Relaxed structures from a DFT study of a free-standing 1.9 nm thick (100) film of RuSi (Pm-3m); 13 atomic layers, both faces Si-terminated

They can include metastable forms, forms that only their symmetry keeps from distorting, and reference structures, such as a clean host or a free molecule. Many lattices were held, and may come from another functional.

A film (6 Ru and 7 Si atoms), relaxed in PBEsol:
13
Lattice="2.9158 0 0 0 2.9158 0 0 0 32.5" pbc="T T F"
Si 1.458 1.458 7.465
Ru 0 0 9.008
Si 1.458 1.458 10.393
Ru 0 0 11.901
Si 1.458 1.458 13.331
Ru 0 0 14.799
Si 1.458 1.458 16.25
Ru 0 0 17.701
Si 1.458 1.458 19.169
Ru 0 0 20.599
Si 1.458 1.458 22.107
Ru 0 0 23.492
Si 1.458 1.458 25.035

A film (6 Ru and 7 Si atoms), relaxed in r2SCAN:
13
Lattice="2.9158 0 0 0 2.9158 0 0 0 32.5" pbc="T T F"
Si 1.458 1.458 7.437
Ru 0 0 8.99
Si 1.458 1.458 10.379
Ru 0 0 11.891
Si 1.458 1.458 13.324
Ru 0 0 14.797
Si 1.458 1.458 16.25
Ru 0 0 17.703
Si 1.458 1.458 19.176
Ru 0 0 20.609
Si 1.458 1.458 22.121
Ru 0 0 23.51
Si 1.458 1.458 25.063
